Relaxed structures: P63cm YInO3(10-10) on F-43m ScNiSb(110)

1 cell of YInO3(10-10) on 3 of ScNiSb(110), with [1-210] along [001]; the film is strained by +4.9% and −3.3% in the plane and −0.2% along its normal. The learned potential PET-MAD placed the film on the substrate, for up to three pairs of terminations. DFT then relaxed up to 6 Å on each side of the interface, with the rest of the substrate held and the rest of the film rigid, and the same atoms of each slab alone.

The strained slab of P63cm YInO3(10-10) alone (24 In, 72 O and 24 Y atoms), relaxed in r2SCAN+rVV10:
120
Lattice="0 6.0657 0 -12.8674 0 0 0 0 33.6" pbc="T T F"
O -9.056 1.979 6.804
O -2.62 2.481 6.804
O -12.864 0.557 6.86
O -6.431 3.904 6.859
In -2.056 0.477 6.971
In -8.49 3.983 6.971
O -4.105 0.14 7.059
Y -11.356 2.196 7.101
Y -4.922 2.266 7.1
O -10.539 4.322 7.061
O -6.324 1.309 8.514
O -12.758 3.152 8.518
In -8.529 1.14 8.608
In -2.094 3.319 8.61
Y -11.97 5.269 8.629
Y -5.536 5.259 8.627
O -8.1 5.184 8.681
O -1.666 5.341 8.682
O -10.708 1.117 8.887
O -4.272 3.346 8.885
O -4.267 0.283 10.34
O -10.701 4.178 10.339
O -8.195 2.153 10.43
O -1.757 2.303 10.431
In -2.124 0.233 10.48
Y -11.982 2.238 10.52
Y -5.55 2.226 10.516
In -8.558 4.222 10.478
O -12.813 0.125 10.64
O -6.379 4.339 10.639
O -6.381 1.088 12.28
In -8.554 1.215 12.279
O -10.695 1.383 12.281
O -4.267 3.057 12.278
In -2.122 3.235 12.279
O -12.815 3.404 12.279
O -8.959 5.223 12.28
Y -11.493 5.264 12.279
Y -5.061 5.269 12.279
O -2.527 5.285 12.279
O -12.818 0.133 13.943
O -6.383 4.361 13.945
In -2.124 0.207 14.083
Y -11.965 2.248 14.087
O -8.214 2.203 14.088
Y -5.529 2.237 14.087
O -1.784 2.268 14.089
In -8.558 4.253 14.091
O -4.265 0.272 14.234
O -10.7 4.172 14.238
O -10.701 1.138 15.748
O -4.265 3.305 15.748
In -8.559 1.221 15.894
In -2.124 3.241 15.899
O -8.214 5.237 15.897
Y -11.966 5.282 15.895
Y -5.53 5.27 15.897
O -1.781 5.3 15.893
O -6.383 1.329 16.039
O -12.818 3.165 16.039
O -4.267 0.024 17.703
In -2.122 0.202 17.703
O -12.815 0.371 17.704
Y -11.493 2.231 17.704
O -8.959 2.19 17.705
Y -5.061 2.236 17.704
O -2.527 2.252 17.703
O -6.381 4.12 17.704
In -8.554 4.248 17.704
O -10.695 4.416 17.706
O -6.383 1.328 19.37
O -12.818 3.166 19.368
In -8.558 1.22 19.516
In -2.124 3.24 19.508
O -8.214 5.236 19.512
Y -11.965 5.281 19.512
Y -5.529 5.27 19.512
O -1.784 5.301 19.514
O -10.7 1.139 19.663
O -4.265 3.305 19.659
O -4.265 0.272 21.173
O -10.701 4.171 21.173
In -2.124 0.208 21.324
Y -11.966 2.249 21.32
O -8.214 2.204 21.321
Y -5.53 2.237 21.322
O -1.781 2.268 21.318
In -8.559 4.254 21.319
O -12.818 0.132 21.463
O -6.383 4.362 21.464
O -6.373 1.083 23.141
In -8.555 1.19 23.108
O -10.695 1.396 23.101
O -4.264 3.08 23.097
In -2.121 3.279 23.107
O -12.808 3.395 23.14
Y -11.48 5.275 23.084
Y -5.045 5.268 23.088
O -8.97 5.19 23.167
O -2.533 5.345 23.174
O -12.812 0.161 24.714
O -6.379 4.313 24.714
O -8.292 2.166 24.907
O -1.862 2.307 24.907
In -2.18 0.281 25.01
Y -11.954 2.249 24.959
Y -5.524 2.224 24.962
In -8.614 4.193 25.007
O -4.343 0.278 25.113
O -10.775 4.197 25.109
Y -5.691 5.245 26.528
Y -12.122 5.294 26.526
O -10.624 0.927 26.578
In -8.579 0.959 26.634
In -2.144 3.515 26.634
O -4.191 3.55 26.582
O -6.52 1.244 26.783
O -0.084 3.229 26.781
O -8.043 5.005 26.806
O -1.604 5.533 26.805
